Relaxed surfaces of PbSnB2O6 (R-3)

Miller indices refer to the conventional cell with roughly a = 5.0 Å, c = 17.0 Å. A slab's termination, or an adsorbate's site, needn't be the most stable one. Unless it was free, the lattice is the bulk crystal's, which may come from another functional.

A (01-12) slab (6 B, 18 O, 3 Pb and 3 Sn atoms), relaxed in r2SCAN:
30
Lattice="4.9797 0 0 0 6.3341 0 0 0 28.0483" pbc="T T F"
O 1.065 5.821 8.804
B 4.713 5.79 9.066
O 3.853 0.554 9.187
O 4.022 4.615 9.378
Pb 0.003 2.574 10.177
Sn 2.466 5.716 10.239
O 1.917 3.917 11.101
O 1.023 0.376 11.372
O 3.693 6.162 11.868
B 0.057 6.077 12.129
B 2.487 3.329 12.213
O 3.862 3.153 12.288
O 1.679 2.807 13.186
O 0.47 5.452 13.289
Pb 2.49 0.462 14.024
Sn 0 3.629 14.024
O 4.51 1.806 14.759
O 3.301 4.451 14.862
B 2.492 3.929 15.835
O 1.117 4.104 15.76
B 4.923 1.181 15.919
O 1.286 1.096 16.18
O 3.956 0.548 16.676
O 3.062 3.34 16.947
Sn 2.514 1.542 17.809
Pb 4.977 4.684 17.871
O 0.957 2.643 18.671
O 1.127 0.369 18.861
B 0.267 1.468 18.982
O 3.914 1.437 19.244

A (10-14) slab (8 B, 24 O, 4 Pb and 4 Sn atoms), relaxed in r2SCAN:
40
Lattice="4.9797 0 0 0 8.0572 0 0 0 25.578" pbc="T T F"
O 4.648 7.87 7.637
O 0.98 3.938 7.656
B 0.084 0.97 8.146
Pb 2.615 6.964 8.137
O 1.478 1.214 8.236
O 3.708 4.568 8.254
Sn 2.501 2.95 8.494
B 0.106 4.63 8.454
O 4.211 1.902 8.758
O 0.609 5.472 9.416
O 2.045 3.089 10.449
O 3.336 7.057 10.573
O 1.122 7.672 11.244
Pb 4.907 1.856 11.305
B 2.496 4.117 11.256
Sn 4.976 5.957 11.267
O 3.847 4.257 11.423
B 2.484 7.747 11.419
O 1.62 4.876 11.988
O 3.01 0.553 12.348
O 4.459 6.328 13.23
O 0.87 2.005 13.59
O 3.622 2.624 14.155
B 0.006 7.191 14.159
Sn 2.493 0.924 14.311
B 4.973 2.764 14.322
Pb 2.562 5.026 14.273
O 1.368 7.267 14.334
O 4.133 7.882 15.005
O 0.445 3.792 15.129
O 1.881 1.409 16.162
O 3.259 4.979 16.82
B 2.384 2.252 17.124
Sn 4.968 3.932 17.084
O 3.762 2.313 17.324
O 1.012 5.668 17.342
B 2.406 5.911 17.432
Pb 4.855 7.974 17.441
O 1.51 2.944 17.922
O 2.822 7.068 17.941

A (0001) slab (12 B, 36 O, 6 Pb and 6 Sn atoms), relaxed in r2SCAN:
60
Lattice="4.9797 0 0 0 8.6251 0 0 0 31.352" pbc="T T F"
Pb 0.012 0.022 7.63
O 4.144 1.728 8.838
O 1.362 2.585 8.786
O 1.616 6.145 8.834
O 3.856 7.037 8.837
O 1.992 8.493 8.766
B 0.033 2.864 8.889
O 4.451 4.082 8.949
B 2.469 7.173 8.863
Sn 0.024 5.684 10.009
Sn 2.472 1.5 10.052
O 3.593 0.208 11.195
O 0.844 1.058 11.231
B 2.515 4.328 11.203
O 3.384 5.391 11.239
O 0.471 7.335 11.198
B 4.956 8.614 11.174
O 2.989 3.034 11.279
O 1.163 4.551 11.286
Pb 2.468 7.173 12.83
Pb 0.021 2.889 12.876
O 1.627 0.368 14.475
O 3.851 1.225 14.476
B 2.493 1.434 14.529
O 1.999 2.719 14.483
O 4.11 4.684 14.469
O 1.354 5.531 14.471
B 4.976 5.754 14.518
O 4.486 7.037 14.462
Sn 0 0 15.676
Sn 2.49 4.313 15.676
B 0.003 2.871 16.834
B 2.487 7.191 16.823
O 0.493 1.588 16.89
O 3.625 3.094 16.881
O 0.869 3.941 16.883
O 2.981 5.906 16.869
O 1.129 7.4 16.877
O 3.353 8.257 16.877
Pb 2.512 1.452 18.522
Pb 4.959 5.737 18.476
O 1.596 3.234 20.113
O 3.816 4.074 20.066
B 2.465 4.297 20.149
O 1.991 5.591 20.073
O 4.135 7.567 20.121
B 0.024 0.011 20.178
O 4.508 1.29 20.154
O 1.387 8.417 20.157
Sn 4.955 2.941 21.343
Sn 2.507 7.125 21.3
O 0.528 4.543 22.403
B 2.51 1.452 22.489
O 1.124 1.588 22.515
O 3.364 2.48 22.518
B 4.947 5.761 22.463
O 0.836 6.897 22.514
O 2.987 0.132 22.586
O 3.618 6.04 22.566
Pb 4.968 8.603 23.722

A (10-17) slab (20 B, 60 O, 10 Pb and 10 Sn atoms), relaxed in r2SCAN:
100
Lattice="9.9594 0 0 -2.4898 11.5373 0 0 0 24.9683" pbc="T T F"
O 6.035 8.602 7.376
O 0.935 8.569 7.463
Pb 7.512 11.32 7.562
O -1.304 9.341 7.839
O 3.753 9.266 7.849
B 5.088 9.42 7.958
B 0.115 9.497 8.009
O -0.33 4.544 8.411
O 4.66 4.524 8.431
Sn 2.508 7.826 8.45
Sn 7.477 7.761 8.484
B 0.091 5.792 8.598
B 5.045 5.78 8.644
O 1.476 6.078 8.619
O 0.528 10.625 8.631
O 5.615 10.564 8.613
O 6.44 6.053 8.671
O -0.776 6.849 8.954
O 4.191 6.821 9.005
Pb 2.645 3.829 9.232
Pb 7.57 3.818 9.204
O 0.893 0.754 9.476
O 5.855 0.758 9.553
O 8.65 1.546 9.857
O 3.672 1.616 10.027
B 0.038 1.678 10.094
B 5.056 1.689 10.135
O 2.068 8.478 10.293
O 7.039 8.498 10.289
Sn 0.109 11.469 10.4
Sn 4.972 11.48 10.396
O 0.583 2.699 10.788
O 5.606 2.768 10.792
B 2.568 9.653 10.814
B 7.529 9.685 10.813
O -1.078 9.845 10.935
O 3.924 9.801 10.927
O 6.652 10.628 11.29
Pb -0.044 7.463 11.447
O 1.7 10.571 11.354
O 3.354 4.541 11.5
O 8.322 4.534 11.466
Pb 4.909 7.443 11.478
O 1.121 5.263 11.946
O 6.108 5.277 11.997
B 2.476 5.42 12.11
B 7.468 5.424 12.097
O 2.027 0.722 12.229
O 6.979 0.718 12.26
Sn -0.01 3.636 12.477
Sn 4.99 3.633 12.491
O 2.953 6.547 12.74
O 7.96 6.551 12.708
B 2.504 1.849 12.859
B 7.471 1.845 12.871
O 3.859 2.006 13.022
O 8.831 1.992 12.971
O 1.626 2.728 13.468
O 6.618 2.735 13.502
Pb 2.534 11.343 13.522
Pb -2.42 11.363 13.49
O 0.79 8.235 13.614
O 5.797 8.178 13.678
O -1.434 9.006 14.042
O 3.568 8.961 14.033
O -0.626 4.501 14.177
O 4.397 4.57 14.181
B 4.921 9.122 14.155
B -0.078 9.153 14.155
Sn 2.381 7.337 14.568
Sn 7.477 7.326 14.572
O 0.422 10.329 14.675
O 5.41 10.308 14.679
B -0.076 5.58 14.833
B 4.942 5.591 14.875
O 1.308 5.653 14.941
O 6.289 5.723 15.111
O -0.875 6.511 15.416
O 4.087 6.515 15.493
Pb 2.334 3.44 15.736
Pb 7.369 3.451 15.764
O 0.788 0.448 15.964
O 5.756 0.42 16.014
O 3.504 1.191 16.349
O 8.499 1.217 16.297
B -0.066 1.489 16.324
O 1.962 8.181 16.337
B 4.889 1.477 16.37
O 6.834 8.242 16.355
O 0.32 2.745 16.538
Sn -0.018 10.98 16.518
Sn 4.972 11.046 16.485
O 5.31 2.725 16.557
B 2.375 9.309 16.959
B 7.361 9.387 17.01
O -1.263 9.54 17.119
O 3.793 9.465 17.13
Pb 4.937 7.487 17.407
O 1.554 10.238 17.505
O 6.414 10.204 17.592

A (2-1-16) slab (12 B, 36 O, 6 Pb and 6 Sn atoms), relaxed in r2SCAN with the first 24 atoms held:
60
Lattice="8.0572 0 0 -3.0777 8.0573 0 0 0 27.3841" pbc="T T F"
O 2.314 5.664 11.319
B 2.195 6.994 11.654
B -2.195 6.856 11.996
O 0.764 0.128 12.331
O -1.243 6.076 12.612
O 2.922 7.503 12.706
Pb 3.078 1.176 12.759
Sn 7.106 1.176 12.759
O 0.156 2.906 12.811
O 4.321 4.332 12.905
O 5.392 2.224 13.186
B 5.273 3.553 13.521
B 0.883 3.415 13.863
O 0.764 4.744 14.198
O 1.835 2.635 14.479
O 5.999 4.062 14.573
Sn -0.951 5.792 14.626
Pb 3.078 5.792 14.626
O 0.156 7.522 14.678
O 7.398 0.891 14.772
O 5.392 6.84 15.053
B 0.293 0.112 15.388
B 0.883 8.031 15.73
O 3.841 1.303 16.065
O 3.049 7.296 8.48
B 2.521 6.004 8.687
O 1.114 6.118 8.696
O 5.289 1.865 8.923
O 3.302 4.939 8.947
Sn 4.364 0.105 9.089
O 2.602 1.003 9.074
Pb 0.091 0.226 9.244
O 0.983 2.601 9.569
B 2.258 2.206 9.752
B 5.9 2.313 10.051
O 5.805 3.613 10.468
O 6.735 1.419 10.739
O 3.097 2.747 10.716
Pb 0.156 4.484 10.684
Sn 4.038 4.589 10.826
O 5.124 6.385 10.914
O 1.25 7.794 11.052
O 1.828 7.231 16.332
O 1.032 0.583 16.47
Sn 2.117 2.379 16.558
O -0.58 5.549 16.645
Pb 6 2.484 16.7
O 3.059 4.221 16.668
O 0.351 3.355 16.916
B 0.255 4.655 17.333
B 3.897 4.761 17.632
O 5.172 4.367 17.815
Pb -1.993 6.742 18.14
O 3.553 5.965 18.31
Sn 1.791 6.862 18.295
O 2.853 2.029 18.437
O 0.866 5.102 18.461
O 5.041 0.85 18.688
B 3.634 0.964 18.697
O 0.028 7.729 18.904

A (11-20) slab (10 B, 30 O, 5 Pb and 5 Sn atoms), relaxed in r2SCAN:
50
Lattice="6.3341 0 0 2.4192 7.6854 0 0 0 26.6433" pbc="T T F"
O 6.235 2.494 7.567
O 1.672 0.918 7.698
O 6.091 5.829 7.796
Pb 4.655 3.871 8.147
B 0.8 1.842 8.307
Sn 3.163 0.039 8.618
B 7.257 5.811 8.582
O 1.614 4.743 9.037
O 7.526 7.125 8.977
O 3.746 1.795 9.472
O 0.85 2.001 9.716
O 4.57 6.732 10.031
O 5.524 4.551 10.408
B 3.523 1.905 10.827
Sn 7.456 3.748 10.761
B 5.072 5.769 10.889
Pb 6.289 0.041 10.995
O 2.955 3.037 11.337
O 3.968 0.893 11.65
O 7.932 5.389 11.888
O 5.009 6.018 12.231
O 6.626 2.913 12.478
O 1.384 0.87 12.964
B 7.872 5.608 13.243
Sn 3.167 0 13.322
Pb 4.377 3.843 13.322
B 0.882 2.077 13.401
O 7.37 6.815 13.679
O 2.128 4.773 14.165
O 3.744 1.668 14.412
O 0.822 2.296 14.755
O 4.786 6.792 14.994
O 5.799 4.648 15.306
Pb 2.464 7.645 15.648
B 3.681 1.916 15.755
B 5.231 5.78 15.816
Sn 1.297 3.937 15.882
O 3.229 3.135 16.236
O 4.183 0.953 16.612
O 7.903 5.684 16.927
O 5.007 5.891 17.172
O 7.139 2.943 17.606
O 1.227 0.56 17.667
Sn 5.591 7.647 18.025
B 1.497 1.874 18.062
B 7.954 5.843 18.336
Pb 4.099 3.814 18.497
O 2.663 1.857 18.847
O 7.081 6.767 18.945
O 2.518 5.191 19.076
